Relaxed structures: P4/mmm FePt(101) on Pm-3m Cu3Au(111)

2 cells of FePt(101) on 1 of Cu3Au(111), with [11-1] along [10-1]; the film is strained by −0.9% and −3.4% in the plane and +2.4% along its normal. The learned potential PET-MAD placed the film on the substrate, for up to three pairs of terminations. DFT then relaxed up to 6 Å on each side of the interface, with the rest of the substrate held and the rest of the film rigid, and the same atoms of each slab alone.

The interface (6 Au, 18 Cu, 12 Fe and 12 Pt atoms), relaxed in r2SCAN+rVV10:
48
Lattice="5.2693 0 0 -2.6347 4.5633 0 0 0 38.4" pbc="T T F"
Au 2.637 1.525 7.105
Cu 0.002 1.471 7.22
Cu -1.36 3.833 7.22
Cu 1.362 3.831 7.221
Cu 1.331 0.769 9.304
Cu 3.94 0.771 9.305
Au 0.002 3.044 9.321
Cu 2.636 3.032 9.303
Au 0.001 0.002 11.439
Cu 2.635 0.004 11.441
Cu 1.32 2.282 11.442
Cu 3.948 2.281 11.441
Cu -0.01 1.534 13.579
Au 2.626 1.528 13.579
Cu -1.323 3.808 13.582
Cu 1.305 3.81 13.582
Cu 1.293 0.778 15.717
Cu 3.915 0.782 15.727
Au -0.024 3.057 15.748
Cu 2.607 3.054 15.719
Au 5.218 0.031 17.831
Cu 2.601 0.034 17.884
Cu 1.301 2.292 17.905
Cu 3.906 2.296 17.883
Fe -0.014 1.535 20.097
Pt 2.638 1.52 20.063
Pt -1.286 3.786 20.112
Fe 1.299 3.81 20.097
Fe 2.536 0.059 22.316
Pt 5.173 0.057 22.302
Pt 1.228 2.334 22.303
Fe 3.853 2.339 22.316
Fe 1.209 0.824 24.523
Pt 3.842 0.825 24.529
Pt -0.108 3.106 24.53
Fe 2.527 3.107 24.523
Fe -0.129 1.597 26.745
Pt 2.506 1.597 26.745
Pt -1.446 3.878 26.745
Fe 1.188 3.878 26.745
Fe 2.436 0.116 28.994
Pt 5.071 0.116 28.994
Pt 1.119 2.397 28.994
Fe 3.753 2.397 28.994
Fe 1.049 0.916 31.243
Pt 3.684 0.916 31.243
Pt -0.268 3.198 31.243
Fe 2.367 3.198 31.243

The strained slab of P4/mmm FePt(101) alone (12 Fe and 12 Pt atoms), relaxed in r2SCAN+rVV10:
24
Lattice="5.2693 0 0 -2.6347 4.5633 0 0 0 25.6" pbc="T T F"
Fe 0.419 1.284 7.088
Fe 1.733 3.56 7.088
Pt 3.059 1.277 7.394
Pt -0.894 3.559 7.393
Pt 5.08 0.11 9.353
Pt 1.129 2.392 9.354
Fe 2.425 0.121 9.614
Fe 3.743 2.405 9.614
Fe 1.128 0.869 11.684
Pt 3.79 0.855 11.713
Pt -0.16 3.136 11.715
Fe 2.447 3.153 11.684
Fe -0.171 1.62 13.924
Pt 2.464 1.62 13.924
Pt -1.488 3.902 13.924
Fe 1.147 3.902 13.924
Fe 2.394 0.139 16.173
Pt 5.029 0.139 16.173
Pt 1.077 2.421 16.173
Fe 3.712 2.421 16.173
Fe 1.008 0.94 18.422
Pt 3.642 0.94 18.422
Pt -0.31 3.222 18.422
Fe 2.325 3.222 18.422
